Relaxed structures: Fd-3m LaNi2(111) on Fm-3m NiSi2(111)

4 cells of LaNi2(111) on 7 of NiSi2(111), with [1-10] along [2-31]; the film is strained by −2.3% and −2.3% in the plane and +2.7% along its normal. The learned potential PET-MAD placed the film on the substrate, for up to three pairs of terminations. DFT then relaxed up to 6 Å on each side of the interface, with the rest of the substrate held and the rest of the film rigid, and the same atoms of each slab alone.

The interface (24 La, 76 Ni and 56 Si atoms), relaxed in r2SCAN+rVV10:
156
Lattice="-1.9002 9.8737 0 -7.6007 -6.5824 0 0 0 38.4" pbc="T T F"
Si -7.604 -4.384 6.825
Si -5.704 -1.093 6.825
Si -1.903 -1.093 6.825
Si -7.604 2.198 6.825
Si -3.803 2.198 6.825
Si -5.704 5.489 6.825
Si -1.903 5.489 6.825
Ni -5.704 -3.287 7.585
Ni -7.604 0.004 7.585
Ni -3.804 0.004 7.585
Ni -0.004 0.004 7.585
Ni -5.704 3.296 7.585
Ni -1.904 3.296 7.585
Ni -3.804 6.587 7.585
Si -7.604 -2.189 8.305
Si -3.804 -2.189 8.305
Si -5.704 1.102 8.305
Si -1.903 1.102 8.305
Si -7.604 4.393 8.305
Si -3.804 4.393 8.305
Si -1.903 7.684 8.305
Si -5.703 -3.29 9.873
Si -7.603 0.001 9.873
Si -3.803 0.001 9.873
Si -0.003 0.001 9.873
Si -5.703 3.292 9.873
Si -1.903 3.292 9.873
Si -3.803 6.584 9.873
Ni -7.604 -2.193 10.669
Ni -3.803 -2.193 10.669
Ni -5.703 1.099 10.669
Ni -1.903 1.099 10.669
Ni -7.604 4.39 10.669
Ni -3.803 4.39 10.669
Ni -1.903 7.681 10.669
Si -7.603 -4.387 11.419
Si -5.703 -1.096 11.419
Si -1.902 -1.096 11.419
Si -7.603 2.196 11.419
Si -3.802 2.196 11.419
Si -5.703 5.487 11.419
Si -1.902 5.487 11.419
Si -7.594 -2.202 12.989
Si -3.805 -2.201 12.985
Si -5.707 1.086 12.978
Si -1.911 1.083 12.989
Si -7.598 4.382 12.979
Si -3.808 4.393 12.988
Si -1.909 7.678 12.978
Ni -7.591 -4.413 13.729
Ni -7.603 2.186 13.731
Ni -3.821 2.186 13.727
Ni -1.895 5.495 13.727
Ni -5.685 -1.109 13.756
Ni -1.914 -1.119 13.754
Ni -5.71 5.493 13.757
Si -7.579 -0.005 14.522
Si -5.716 3.295 14.524
Si -1.898 3.281 14.473
Si -1.905 9.837 14.521
Si -5.714 -3.297 14.568
Si -3.786 -0.001 14.562
Si -3.799 6.554 14.566
Si -7.618 -4.43 16.073
Si -1.94 -1.15 16.135
Si -5.65 -1.121 16.136
Si -7.601 2.185 16.09
Si -3.813 2.219 16.071
Si -5.721 5.528 16.138
Si -1.866 5.476 16.072
Ni -1.893 3.284 16.717
Ni -5.755 -3.292 16.849
Ni -7.483 0.005 16.779
Ni -3.768 0.036 16.839
Ni -5.768 3.377 16.781
Ni -3.78 6.521 16.845
Ni -1.947 9.753 16.773
Si -3.796 -2.2 17.634
Si -7.697 -2.135 17.629
Si -1.786 1.149 17.628
Si -5.618 1.311 17.58
Si -7.828 4.328 17.586
Si -3.799 4.255 17.63
Si -1.742 7.5 17.581
Ni -7.432 -5.513 19.408
Ni -8.591 -0.435 19.376
Ni -4.838 2.637 19.377
La -1.388 -1.156 19.608
La -5.893 -0.629 19.612
La -5.993 5.089 19.599
La -1.892 3.271 19.839
Ni -3.789 -2.197 19.855
Ni -8.117 0.858 21.424
Ni -6.189 2.395 21.42
Ni -8.477 3.295 21.427
Ni -7.072 -4.115 21.485
Ni -3.821 1.591 21.468
Ni -2.395 5.783 21.474
Ni -7.652 -1.669 21.569
Ni -1.4 0.865 21.575
Ni -4.232 4.062 21.572
Ni -5.244 -2.511 21.715
Ni -3.336 -0.788 21.722
Ni -4.698 6.57 21.719
La -5.728 0.041 22.936
La -6.681 4.868 22.925
La -2.784 8.21 22.934
La -1.9 3.266 23.047
Ni -7.596 2.18 23.626
Ni -6.68 -2.763 23.703
Ni -2.838 0.573 23.709
Ni -3.77 5.447 23.703
La -7.574 -5.513 24.205
La -8.538 -0.538 24.201
La -4.773 2.736 24.201
La -3.794 -2.203 24.257
Ni -5.693 -3.852 25.799
Ni -8.072 -3.028 25.8
Ni -6.171 -1.385 25.798
Ni -1.892 -0.56 25.799
Ni -4.272 0.263 25.8
Ni -6.643 1.085 25.799
Ni -9.022 1.909 25.8
Ni -2.371 1.906 25.798
Ni -7.121 3.551 25.798
Ni -2.843 4.376 25.799
Ni -5.222 5.2 25.8
Ni -3.321 6.843 25.798
La -7.593 -5.498 27.378
La -3.792 -2.207 27.378
La -8.543 -0.561 27.378
La -4.743 2.73 27.378
Ni -5.691 -0.013 27.907
Ni -1.891 3.278 27.907
Ni -6.641 4.924 27.907
Ni -2.841 8.215 27.907
La -6.64 -2.756 28.501
La -2.84 0.535 28.501
La -7.59 2.181 28.501
La -3.79 5.472 28.501
Ni -6.147 -5.217 30.08
Ni -4.263 -3.589 30.075
Ni -2.347 -1.926 30.08
Ni -4.743 -1.095 30.078
Ni -7.097 -0.281 30.08
Ni -0.463 -0.298 30.075
Ni -5.213 1.348 30.075
Ni -0.943 2.196 30.078
Ni -3.297 3.011 30.08
Ni -5.693 3.842 30.078
Ni -1.413 4.639 30.075
Ni -1.893 7.133 30.078
La -6.628 -2.739 31.644
La -2.828 0.552 31.644
La -7.579 2.198 31.644
La -3.778 5.489 31.644

The strained slab of Fd-3m LaNi2(111) alone (24 La and 48 Ni atoms), relaxed in r2SCAN+rVV10:
72
Lattice="-1.9002 9.8737 0 -7.6007 -6.5824 0 0 0 25.6" pbc="T T F"
La -5.699 -0.001 6.669
La -1.898 3.29 6.669
La -6.649 4.935 6.669
La -2.849 8.227 6.669
Ni -7.598 -5.497 6.881
Ni -3.798 -2.206 6.881
Ni -8.548 -0.56 6.881
Ni -4.748 2.731 6.881
Ni -7.111 -4.092 8.7
Ni -5.254 -2.481 8.698
Ni -7.574 -1.678 8.698
Ni -3.311 -0.801 8.7
Ni -8.061 0.845 8.7
Ni -1.453 0.81 8.698
Ni -3.774 1.614 8.698
Ni -6.204 2.456 8.698
Ni -8.524 3.259 8.698
Ni -4.261 4.136 8.7
Ni -2.404 5.747 8.698
Ni -4.724 6.55 8.698
La -5.695 -0.006 10.117
La -1.895 3.285 10.117
La -6.645 4.931 10.117
La -2.845 8.222 10.117
Ni -6.643 -2.745 10.831
Ni -2.843 0.546 10.831
Ni -7.593 2.192 10.831
Ni -3.793 5.483 10.831
La -7.591 -5.481 11.362
La -3.791 -2.19 11.362
La -8.541 -0.544 11.362
La -4.741 2.747 11.362
Ni -5.691 -3.843 12.947
Ni -8.07 -3.02 12.947
Ni -6.169 -1.377 12.946
Ni -1.89 -0.552 12.947
Ni -4.27 0.272 12.947
Ni -6.641 1.094 12.947
Ni -9.02 1.917 12.947
Ni -2.369 1.914 12.946
Ni -7.119 3.56 12.946
Ni -2.84 4.385 12.947
Ni -5.22 5.208 12.947
Ni -3.319 6.851 12.946
La -7.591 -5.49 14.526
La -3.79 -2.198 14.526
La -8.541 -0.553 14.526
La -4.74 2.738 14.526
Ni -5.689 -0.005 15.054
Ni -1.889 3.287 15.054
Ni -6.639 4.932 15.054
Ni -2.839 8.224 15.054
La -6.638 -2.747 15.648
La -2.837 0.544 15.648
La -7.588 2.189 15.648
La -3.787 5.481 15.648
Ni -6.145 -5.209 17.227
Ni -4.261 -3.581 17.223
Ni -2.345 -1.918 17.227
Ni -4.741 -1.086 17.226
Ni -7.095 -0.272 17.227
Ni -0.461 -0.29 17.223
Ni -5.211 1.356 17.223
Ni -0.941 2.205 17.226
Ni -3.295 3.019 17.227
Ni -5.691 3.85 17.226
Ni -1.411 4.647 17.223
Ni -1.891 7.141 17.226
La -6.626 -2.73 18.792
La -2.826 0.561 18.792
La -7.577 2.206 18.792
La -3.776 5.498 18.792

The interface (24 La, 76 Ni and 56 Si atoms), relaxed in r2SCAN+rVV10:
156
Lattice="-1.9002 9.8737 0 -7.6007 -6.5824 0 0 0 38.4" pbc="T T F"
Si -7.604 -4.384 6.592
Si -5.704 -1.093 6.592
Si -1.903 -1.093 6.592
Si -7.604 2.198 6.592
Si -3.803 2.198 6.592
Si -5.704 5.489 6.592
Si -1.903 5.489 6.592
Ni -5.704 -3.287 7.352
Ni -7.604 0.004 7.352
Ni -3.804 0.004 7.352
Ni -0.004 0.004 7.352
Ni -5.704 3.296 7.352
Ni -1.904 3.296 7.352
Ni -3.804 6.587 7.352
Si -7.604 -2.189 8.072
Si -3.804 -2.189 8.072
Si -5.704 1.102 8.072
Si -1.903 1.102 8.072
Si -7.604 4.393 8.072
Si -3.804 4.393 8.072
Si -1.903 7.684 8.072
Si -5.703 -3.29 9.64
Si -7.603 0.001 9.64
Si -3.803 0.001 9.64
Si -0.003 0.001 9.64
Si -5.703 3.292 9.64
Si -1.903 3.292 9.64
Si -3.803 6.584 9.64
Ni -7.604 -2.193 10.437
Ni -3.803 -2.193 10.437
Ni -5.703 1.099 10.437
Ni -1.903 1.099 10.437
Ni -7.604 4.39 10.437
Ni -3.803 4.39 10.437
Ni -1.903 7.681 10.437
Si -7.603 -4.387 11.186
Si -5.703 -1.096 11.186
Si -1.902 -1.096 11.186
Si -7.603 2.196 11.186
Si -3.802 2.196 11.186
Si -5.703 5.487 11.186
Si -1.902 5.487 11.186
Si -7.607 -2.208 12.749
Si -7.604 4.381 12.748
Si -3.804 -2.204 12.757
Si -5.708 1.089 12.754
Si -1.905 1.091 12.755
Si -3.812 4.386 12.75
Si -1.898 7.675 12.75
Ni -7.596 -4.409 13.507
Ni -5.713 -1.117 13.498
Ni -1.889 -1.111 13.502
Ni -7.599 2.197 13.511
Ni -3.81 2.197 13.499
Ni -5.716 5.474 13.511
Ni -1.904 5.476 13.492
Si -5.704 -3.304 14.325
Si -7.606 -0.006 14.279
Si -3.8 -0.013 14.251
Si -5.698 3.281 14.33
Si -1.891 3.278 14.278
Si -3.802 6.557 14.28
Si -1.898 9.857 14.328
Si -7.586 -4.407 15.882
Si -5.717 -1.112 15.873
Si -1.887 -1.122 15.876
Si -7.605 2.192 15.885
Si -3.795 2.198 15.871
Si -5.712 5.457 15.887
Si -1.903 5.471 15.868
Ni -7.613 0.023 16.518
Ni -3.797 -0.011 16.483
Ni -1.859 3.27 16.515
Ni -3.825 6.539 16.519
Ni -5.703 -3.301 16.594
Ni -5.694 3.278 16.599
Ni -1.897 9.857 16.597
Si -3.783 -2.146 17.341
Si -1.955 1.062 17.349
Si -7.598 -2.085 17.377
Si -5.647 1.042 17.35
Si -3.682 4.317 17.389
Si -7.599 4.379 17.405
Si -1.996 7.6 17.382
La -7.786 -4.237 19.36
La -7.632 1.973 19.353
La -5.491 5.554 19.356
La -3.802 -0.035 19.67
Ni -7.123 -5.803 21.549
Ni -5.257 -4.093 21.546
Ni -5.684 -1.625 21.522
Ni -8.066 -0.796 21.506
Ni -1.451 -0.823 21.524
Ni -1.906 1.607 21.549
Ni -4.254 2.439 21.519
Ni -6.604 3.305 21.549
Ni -2.352 4.093 21.505
Ni -2.875 6.573 21.506
Ni -3.347 -2.444 21.553
Ni -6.133 0.826 21.554
La -7.593 -3.236 22.789
La -8.601 1.617 22.785
La -4.698 4.9 22.787
La -3.798 -0.003 22.98
Ni -4.747 -2.751 23.647
Ni -0.939 0.547 23.648
Ni -5.698 2.194 23.646
Ni -1.895 5.483 23.591
La -6.692 -0.537 24.191
La -2.814 2.771 24.192
La -7.594 4.388 24.173
La -3.783 7.633 24.191
Ni -6.171 -3.024 25.747
Ni -4.27 -1.381 25.746
Ni -2.371 0.268 25.747
Ni -4.742 1.089 25.747
Ni -7.122 1.913 25.747
Ni -0.47 1.91 25.746
Ni -5.22 3.556 25.746
Ni -0.942 4.381 25.747
Ni -3.321 5.204 25.747
Ni -5.692 6.026 25.747
Ni -1.42 6.847 25.746
Ni -1.892 9.318 25.747
La -6.64 -0.559 27.341
La -2.84 2.732 27.341
La -7.59 4.378 27.341
La -3.79 7.669 27.341
Ni -7.59 -3.302 27.837
Ni -3.79 -0.011 27.837
Ni -8.541 1.635 27.837
Ni -4.74 4.926 27.837
La -4.739 -2.755 28.525
La -0.939 0.536 28.525
La -5.689 2.182 28.525
La -1.889 5.473 28.525
Ni -6.668 -4.371 29.977
Ni -7.13 -1.966 29.978
Ni -2.868 -1.08 29.977
Ni -5.179 -0.277 29.973
Ni -7.618 0.566 29.977
Ni -3.329 1.325 29.978
Ni -8.08 2.971 29.978
Ni -1.379 3.014 29.973
Ni -3.818 3.857 29.977
Ni -6.129 4.659 29.973
Ni -4.279 6.262 29.978
Ni -2.329 7.951 29.973
Ni -6.632 -0.554 31.792
Ni -2.832 2.737 31.792
Ni -7.582 4.383 31.792
Ni -3.782 7.674 31.792
La -4.748 -2.749 31.883
La -0.948 0.543 31.883
La -5.698 2.188 31.883
La -1.898 5.479 31.883

The strained slab of Fd-3m LaNi2(111) alone (24 La and 48 Ni atoms), relaxed in r2SCAN+rVV10:
72
Lattice="-1.9002 9.8737 0 -7.6007 -6.5824 0 0 0 25.6" pbc="T T F"
La -8.046 -2.811 6.76
La -4.255 0.492 6.756
La -9.005 2.127 6.758
La -5.209 5.419 6.759
Ni -7.208 -5.667 8.382
Ni -5.328 -4.029 8.383
Ni -3.408 -2.378 8.382
Ni -5.773 -1.583 8.388
Ni -8.158 -0.732 8.382
Ni -1.524 -0.739 8.381
Ni -6.276 0.907 8.382
Ni -1.973 1.707 8.388
Ni -4.359 2.562 8.382
Ni -6.724 3.353 8.389
Ni -2.474 4.198 8.383
Ni -2.923 6.643 8.389
La -7.6 -3.292 9.931
La -3.798 -0.002 9.926
La -8.551 1.643 9.929
La -4.748 4.936 9.928
Ni -4.746 -2.742 10.542
Ni -0.945 0.549 10.542
Ni -5.696 2.195 10.542
Ni -1.895 5.486 10.542
La -6.634 -0.546 11.115
La -2.837 2.743 11.116
La -7.585 4.388 11.116
La -3.787 7.681 11.116
Ni -6.172 -3.014 12.677
Ni -4.271 -1.371 12.676
Ni -2.371 0.277 12.677
Ni -4.742 1.099 12.677
Ni -7.122 1.923 12.677
Ni -0.47 1.92 12.676
Ni -5.221 3.565 12.676
Ni -0.942 4.39 12.677
Ni -3.321 5.214 12.677
Ni -5.692 6.036 12.677
Ni -1.42 6.857 12.676
Ni -1.892 9.327 12.677
La -6.64 -0.549 14.272
La -2.84 2.742 14.272
La -7.59 4.387 14.272
La -3.79 7.679 14.272
Ni -7.591 -3.293 14.767
Ni -3.79 -0.001 14.767
Ni -8.541 1.644 14.767
Ni -4.74 4.935 14.767
La -4.739 -2.745 15.456
La -0.939 0.546 15.456
La -5.689 2.192 15.456
La -1.889 5.483 15.456
Ni -6.668 -4.361 16.907
Ni -7.13 -1.956 16.909
Ni -2.868 -1.07 16.907
Ni -5.179 -0.268 16.903
Ni -7.618 0.575 16.907
Ni -3.329 1.335 16.909
Ni -8.08 2.981 16.909
Ni -1.379 3.023 16.903
Ni -3.818 3.867 16.907
Ni -6.129 4.669 16.903
Ni -4.28 6.272 16.909
Ni -2.329 7.96 16.903
Ni -6.633 -0.544 18.722
Ni -2.832 2.747 18.722
Ni -7.583 4.393 18.722
Ni -3.782 7.684 18.722
La -4.748 -2.739 18.813
La -0.948 0.552 18.813
La -5.698 2.198 18.813
La -1.898 5.489 18.813
